Relaxed surfaces of In2Mo3O12 (Pbcn)

Miller indices refer to the conventional cell with roughly a = 13.4 Å, b = 9.7 Å, c = 9.8 Å. A slab's termination, or an adsorbate's site, needn't be the most stable one. Unless it was free, the lattice is the bulk crystal's, which may come from another functional.

A (100) slab with F added as an adsorbate (1 F, 8 In, 12 Mo and 48 O atoms, net moment 1 μB), relaxed in r2SCAN with the first 50 atoms held:
69
Lattice="9.6741 0 0 0 9.7668 0 0 0 27.558" pbc="T T F"
O 3.155 0.16 6.153
O 6.519 5.043 6.153
O 3.426 2.916 6.782
O 6.248 7.799 6.782
O 5.675 0.994 7.206
Mo 3.878 1.227 7.243
O 3.999 5.878 7.206
Mo 5.796 6.11 7.243
In 2.49 4.539 7.676
In 7.185 9.422 7.676
O 0.781 3.251 8.003
O 8.893 8.134 8.003
O 8.46 1.217 8.354
O 1.214 6.101 8.354
O 3.239 0.875 8.868
O 6.435 5.758 8.868
Mo 9.433 2.442 9.193
Mo 0.241 7.325 9.193
O 3.164 4.065 9.567
O 6.51 8.948 9.567
O 8.431 3.675 9.945
O 1.243 8.558 9.945
O 0.785 1.713 10.428
O 8.889 6.596 10.428
In 2.41 0.364 10.784
In 7.264 5.247 10.784
Mo 3.867 3.701 11.136
O 5.613 3.939 11.074
Mo 5.807 8.584 11.136
O 4.061 8.823 11.074
O 3.547 2.012 11.535
O 6.127 6.896 11.535
O 3.158 4.766 12.346
O 6.516 9.649 12.346
O 7.995 4.766 12.712
O 1.679 9.649 12.712
O 8.384 2.012 13.523
O 1.29 6.896 13.523
Mo 8.704 3.701 13.922
Mo 0.97 8.584 13.922
O 0.776 3.939 13.984
O 8.898 8.823 13.984
In 7.248 0.364 14.274
In 2.427 5.247 14.274
O 5.622 1.713 14.63
O 4.052 6.596 14.63
O 3.594 3.675 15.113
O 6.08 8.558 15.113
O 8.002 4.065 15.491
O 1.673 8.948 15.491
Mo 4.613 2.465 15.884
Mo 5.072 7.339 15.882
O 1.489 5.887 16.141
O 8.091 0.881 16.188
O 3.645 1.239 16.722
O 6.064 6.129 16.722
O 5.64 3.273 17.069
O 4.067 8.164 17.074
In 7.339 4.545 17.38
In 2.361 9.435 17.368
Mo 8.714 1.222 17.82
O 8.915 5.834 17.789
O 0.835 0.949 17.889
O 2.313 4.676 17.898
Mo 1.022 6.044 17.881
O 1.459 7.74 18.209
O 8.288 2.92 18.27
O 7.95 0.172 18.897
F 1.097 5.517 19.697

A (100) slab with F added as an adsorbate (1 F, 8 In, 12 Mo and 48 O atoms, net moment 1 μB), relaxed in r2SCAN with the first 50 atoms held:
69
Lattice="9.6741 0 0 0 9.7668 0 0 0 27.558" pbc="T T F"
O 3.155 0.16 6.153
O 6.519 5.043 6.153
O 3.426 2.916 6.782
O 6.248 7.799 6.782
O 5.675 0.994 7.206
Mo 3.878 1.227 7.243
O 3.999 5.878 7.206
Mo 5.796 6.11 7.243
In 2.49 4.539 7.676
In 7.185 9.422 7.676
O 0.781 3.251 8.003
O 8.893 8.134 8.003
O 8.46 1.217 8.354
O 1.214 6.101 8.354
O 3.239 0.875 8.868
O 6.435 5.758 8.868
Mo 9.433 2.442 9.193
Mo 0.241 7.325 9.193
O 3.164 4.065 9.567
O 6.51 8.948 9.567
O 8.431 3.675 9.945
O 1.243 8.558 9.945
O 0.785 1.713 10.428
O 8.889 6.596 10.428
In 2.41 0.364 10.784
In 7.264 5.247 10.784
Mo 3.867 3.701 11.136
O 5.613 3.939 11.074
Mo 5.807 8.584 11.136
O 4.061 8.823 11.074
O 3.547 2.012 11.535
O 6.127 6.896 11.535
O 3.158 4.766 12.346
O 6.516 9.649 12.346
O 7.995 4.766 12.712
O 1.679 9.649 12.712
O 8.384 2.012 13.523
O 1.29 6.896 13.523
Mo 8.704 3.701 13.922
Mo 0.97 8.584 13.922
O 0.776 3.939 13.984
O 8.898 8.823 13.984
In 7.248 0.364 14.274
In 2.427 5.247 14.274
O 5.622 1.713 14.63
O 4.052 6.596 14.63
O 3.594 3.675 15.113
O 6.08 8.558 15.113
O 8.002 4.065 15.491
O 1.673 8.948 15.491
Mo 4.599 2.451 15.866
Mo 5.068 7.334 15.877
O 7.916 0.863 16.246
O 1.535 5.668 16.205
O 3.587 1.224 16.584
O 6.04 6.106 16.719
O 4.012 8.09 17.043
O 5.578 3.229 17.127
In 7.233 4.503 17.373
In 2.393 9.476 17.488
O 0.741 1.068 17.679
Mo 8.641 1.236 17.821
Mo 0.872 6.085 17.794
O 8.788 5.764 17.895
O 1.158 7.817 18.119
O 8.189 2.902 18.315
O 8.082 0.104 18.978
O 1.715 5.187 18.994
F 2.976 0.016 19.352

A (100) slab with F added as an adsorbate (1 F, 8 In, 12 Mo and 48 O atoms, net moment 1 μB), relaxed in r2SCAN with the first 50 atoms held:
69
Lattice="9.6741 0 0 0 9.7668 0 0 0 27.558" pbc="T T F"
O 3.155 0.16 6.153
O 6.519 5.043 6.153
O 3.426 2.916 6.782
O 6.248 7.799 6.782
O 5.675 0.994 7.206
Mo 3.878 1.227 7.243
O 3.999 5.878 7.206
Mo 5.796 6.11 7.243
In 2.49 4.539 7.676
In 7.185 9.422 7.676
O 0.781 3.251 8.003
O 8.893 8.134 8.003
O 8.46 1.217 8.354
O 1.214 6.101 8.354
O 3.239 0.875 8.868
O 6.435 5.758 8.868
Mo 9.433 2.442 9.193
Mo 0.241 7.325 9.193
O 3.164 4.065 9.567
O 6.51 8.948 9.567
O 8.431 3.675 9.945
O 1.243 8.558 9.945
O 0.785 1.713 10.428
O 8.889 6.596 10.428
In 2.41 0.364 10.784
In 7.264 5.247 10.784
Mo 3.867 3.701 11.136
O 5.613 3.939 11.074
Mo 5.807 8.584 11.136
O 4.061 8.823 11.074
O 3.547 2.012 11.535
O 6.127 6.896 11.535
O 3.158 4.766 12.346
O 6.516 9.649 12.346
O 7.995 4.766 12.712
O 1.679 9.649 12.712
O 8.384 2.012 13.523
O 1.29 6.896 13.523
Mo 8.704 3.701 13.922
Mo 0.97 8.584 13.922
O 0.776 3.939 13.984
O 8.898 8.823 13.984
In 7.248 0.364 14.274
In 2.427 5.247 14.274
O 5.622 1.713 14.63
O 4.052 6.596 14.63
O 3.594 3.675 15.113
O 6.08 8.558 15.113
O 8.002 4.065 15.491
O 1.673 8.948 15.491
F 3.149 1.094 15.496
Mo 4.597 2.455 15.858
Mo 5.044 7.37 15.883
O 8.03 0.911 16.206
O 1.664 5.798 16.215
O 6.009 6.17 16.774
O 5.656 3.358 16.927
O 4.035 8.252 17.027
In 2.386 9.598 17.318
O 3.986 1.418 17.412
In 7.367 4.653 17.365
O 0.882 1.194 17.703
Mo 8.749 1.333 17.78
O 8.865 6.003 17.798
Mo 0.991 6.257 17.801
O 1.414 7.964 18.205
O 8.238 3.002 18.264
O 8.162 0.247 18.93
O 1.688 5.252 18.966

A (100) slab with F added as an adsorbate (1 F, 8 In, 12 Mo and 48 O atoms, net moment 1 μB), relaxed in r2SCAN with the first 50 atoms held:
69
Lattice="9.6741 0 0 0 9.7668 0 0 0 27.558" pbc="T T F"
O 3.155 0.16 6.153
O 6.519 5.043 6.153
O 3.426 2.916 6.782
O 6.248 7.799 6.782
O 5.675 0.994 7.206
Mo 3.878 1.227 7.243
O 3.999 5.878 7.206
Mo 5.796 6.11 7.243
In 2.49 4.539 7.676
In 7.185 9.422 7.676
O 0.781 3.251 8.003
O 8.893 8.134 8.003
O 8.46 1.217 8.354
O 1.214 6.101 8.354
O 3.239 0.875 8.868
O 6.435 5.758 8.868
Mo 9.433 2.442 9.193
Mo 0.241 7.325 9.193
O 3.164 4.065 9.567
O 6.51 8.948 9.567
O 8.431 3.675 9.945
O 1.243 8.558 9.945
O 0.785 1.713 10.428
O 8.889 6.596 10.428
In 2.41 0.364 10.784
In 7.264 5.247 10.784
Mo 3.867 3.701 11.136
O 5.613 3.939 11.074
Mo 5.807 8.584 11.136
O 4.061 8.823 11.074
O 3.547 2.012 11.535
O 6.127 6.896 11.535
O 3.158 4.766 12.346
O 6.516 9.649 12.346
O 7.995 4.766 12.712
O 1.679 9.649 12.712
O 8.384 2.012 13.523
O 1.29 6.896 13.523
Mo 8.704 3.701 13.922
Mo 0.97 8.584 13.922
O 0.776 3.939 13.984
O 8.898 8.823 13.984
In 7.248 0.364 14.274
In 2.427 5.247 14.274
O 5.622 1.713 14.63
O 4.052 6.596 14.63
O 3.594 3.675 15.113
O 6.08 8.558 15.113
O 8.002 4.065 15.491
O 1.673 8.948 15.491
Mo 4.649 2.509 15.889
Mo 5.097 7.285 15.882
O 1.493 5.757 16.129
O 8.05 0.894 16.206
O 6.319 6.165 16.441
O 3.651 1.335 16.769
O 5.669 3.371 17.044
O 4.318 8.64 17.057
F 3.934 6.556 17.32
In 7.42 4.589 17.392
In 2.335 9.526 17.37
O 0.823 1.067 17.838
Mo 8.694 1.25 17.826
Mo 1.029 6.151 17.798
O 8.903 5.918 17.933
O 1.49 7.853 18.236
O 8.243 2.93 18.315
O 8.007 0.165 18.92
O 1.773 5.068 18.854

A (100) slab (8 In, 12 Mo and 48 O atoms), relaxed in r2SCAN with the first 50 atoms held:
68
Lattice="9.6741 0 0 0 9.7668 0 0 0 27.558" pbc="T T F"
O 3.155 0.16 6.153
O 6.519 5.043 6.153
O 3.426 2.916 6.782
O 6.248 7.799 6.782
O 5.675 0.994 7.206
Mo 3.878 1.227 7.243
O 3.999 5.878 7.206
Mo 5.796 6.11 7.243
In 2.49 4.539 7.676
In 7.185 9.422 7.676
O 0.781 3.251 8.003
O 8.893 8.134 8.003
O 8.46 1.217 8.354
O 1.214 6.101 8.354
O 3.239 0.875 8.868
O 6.435 5.758 8.868
Mo 9.433 2.442 9.193
Mo 0.241 7.325 9.193
O 3.164 4.065 9.567
O 6.51 8.948 9.567
O 8.431 3.675 9.945
O 1.243 8.558 9.945
O 0.785 1.713 10.428
O 8.889 6.596 10.428
In 2.41 0.364 10.784
In 7.264 5.247 10.784
Mo 3.867 3.701 11.136
O 5.613 3.939 11.074
Mo 5.807 8.584 11.136
O 4.061 8.823 11.074
O 3.547 2.012 11.535
O 6.127 6.896 11.535
O 3.158 4.766 12.346
O 6.516 9.649 12.346
O 7.995 4.766 12.712
O 1.679 9.649 12.712
O 8.384 2.012 13.523
O 1.29 6.896 13.523
Mo 8.704 3.701 13.922
Mo 0.97 8.584 13.922
O 0.776 3.939 13.984
O 8.898 8.823 13.984
In 7.248 0.364 14.274
In 2.427 5.247 14.274
O 5.622 1.713 14.63
O 4.052 6.596 14.63
O 3.594 3.675 15.113
O 6.08 8.558 15.113
O 8.002 4.065 15.491
O 1.673 8.948 15.491
Mo 4.617 2.468 15.883
Mo 5.058 7.351 15.883
O 8.07 0.888 16.194
O 1.602 5.772 16.191
O 3.644 1.252 16.733
O 6.033 6.135 16.731
O 5.633 3.292 17.065
O 4.041 8.174 17.066
In 7.336 4.576 17.379
In 2.34 9.46 17.378
O 0.836 1.029 17.845
Mo 8.711 1.255 17.814
O 8.839 5.911 17.848
Mo 0.964 6.138 17.813
O 8.264 2.945 18.272
O 1.41 7.828 18.271
O 7.995 0.192 18.913
O 1.684 5.076 18.91

A (100) slab (8 In, 12 Mo and 48 O atoms), relaxed in HSE06+D4 with the first 50 atoms held:
68
Lattice="9.6741 0 0 0 9.7668 0 0 0 27.558" pbc="T T F"
O 3.155 0.16 6.153
O 6.519 5.043 6.153
O 3.426 2.916 6.782
O 6.248 7.799 6.782
O 5.675 0.994 7.206
Mo 3.878 1.227 7.243
O 3.999 5.878 7.206
Mo 5.796 6.11 7.243
In 2.49 4.539 7.676
In 7.185 9.422 7.676
O 0.781 3.251 8.003
O 8.893 8.134 8.003
O 8.46 1.217 8.354
O 1.214 6.101 8.354
O 3.239 0.875 8.868
O 6.435 5.758 8.868
Mo 9.433 2.442 9.193
Mo 0.241 7.325 9.193
O 3.164 4.065 9.567
O 6.51 8.948 9.567
O 8.431 3.675 9.945
O 1.243 8.558 9.945
O 0.785 1.713 10.428
O 8.889 6.596 10.428
In 2.41 0.364 10.784
In 7.264 5.247 10.784
Mo 3.867 3.701 11.136
O 5.613 3.939 11.074
Mo 5.807 8.584 11.136
O 4.061 8.823 11.074
O 3.547 2.012 11.535
O 6.127 6.896 11.535
O 3.158 4.766 12.346
O 6.516 9.649 12.346
O 7.995 4.766 12.712
O 1.679 9.649 12.712
O 8.384 2.012 13.523
O 1.29 6.896 13.523
Mo 8.704 3.701 13.922
Mo 0.97 8.584 13.922
O 0.776 3.939 13.984
O 8.898 8.823 13.984
In 7.248 0.364 14.274
In 2.427 5.247 14.274
O 5.622 1.713 14.63
O 4.052 6.596 14.63
O 3.594 3.675 15.113
O 6.08 8.558 15.113
O 8.002 4.065 15.491
O 1.673 8.948 15.491
Mo 4.619 2.476 15.863
Mo 5.055 7.36 15.863
O 8.078 0.896 16.177
O 1.596 5.78 16.177
O 3.657 1.271 16.715
O 6.017 6.155 16.715
O 5.63 3.306 17.023
O 4.044 8.189 17.023
In 7.331 4.605 17.353
In 2.343 9.489 17.353
O 0.833 1.055 17.795
Mo 8.72 1.283 17.776
O 8.841 5.938 17.795
Mo 0.954 6.166 17.776
O 8.267 2.963 18.214
O 1.407 7.846 18.214
O 8.017 0.236 18.877
O 1.657 5.119 18.877

A (100) slab with F added as an adsorbate (1 F, 8 In, 12 Mo and 48 O atoms, net moment 1 μB), relaxed in HSE06+D4 with the first 50 atoms held:
69
Lattice="9.6741 0 0 0 9.7668 0 0 0 27.558" pbc="T T F"
O 3.155 0.16 6.153
O 6.519 5.043 6.153
O 3.426 2.916 6.782
O 6.248 7.799 6.782
O 5.675 0.994 7.206
Mo 3.878 1.227 7.243
O 3.999 5.878 7.206
Mo 5.796 6.11 7.243
In 2.49 4.539 7.676
In 7.185 9.422 7.676
O 0.781 3.251 8.003
O 8.893 8.134 8.003
O 8.46 1.217 8.354
O 1.214 6.101 8.354
O 3.239 0.875 8.868
O 6.435 5.758 8.868
Mo 9.433 2.442 9.193
Mo 0.241 7.325 9.193
O 3.164 4.065 9.567
O 6.51 8.948 9.567
O 8.431 3.675 9.945
O 1.243 8.558 9.945
O 0.785 1.713 10.428
O 8.889 6.596 10.428
In 2.41 0.364 10.784
In 7.264 5.247 10.784
Mo 3.867 3.701 11.136
O 5.613 3.939 11.074
Mo 5.807 8.584 11.136
O 4.061 8.823 11.074
O 3.547 2.012 11.535
O 6.127 6.896 11.535
O 3.158 4.766 12.346
O 6.516 9.649 12.346
O 7.995 4.766 12.712
O 1.679 9.649 12.712
O 8.384 2.012 13.523
O 1.29 6.896 13.523
Mo 8.704 3.701 13.922
Mo 0.97 8.584 13.922
O 0.776 3.939 13.984
O 8.898 8.823 13.984
In 7.248 0.364 14.274
In 2.427 5.247 14.274
O 5.622 1.713 14.63
O 4.052 6.596 14.63
O 3.594 3.675 15.113
O 6.08 8.558 15.113
O 8.002 4.065 15.491
O 1.673 8.948 15.491
Mo 4.615 2.472 15.864
Mo 5.07 7.346 15.863
O 1.477 5.881 16.129
O 8.106 0.882 16.172
O 3.656 1.257 16.702
O 6.052 6.146 16.702
O 5.637 3.285 17.028
O 4.069 8.174 17.034
In 2.368 9.458 17.345
In 7.335 4.566 17.357
O 8.92 5.847 17.748
Mo 8.723 1.239 17.785
Mo 1.013 6.064 17.843
O 0.831 0.956 17.853
O 2.314 4.708 17.891
O 8.291 2.929 18.212
O 1.46 7.743 18.153
O 7.961 0.206 18.859
F 1.073 5.544 19.653
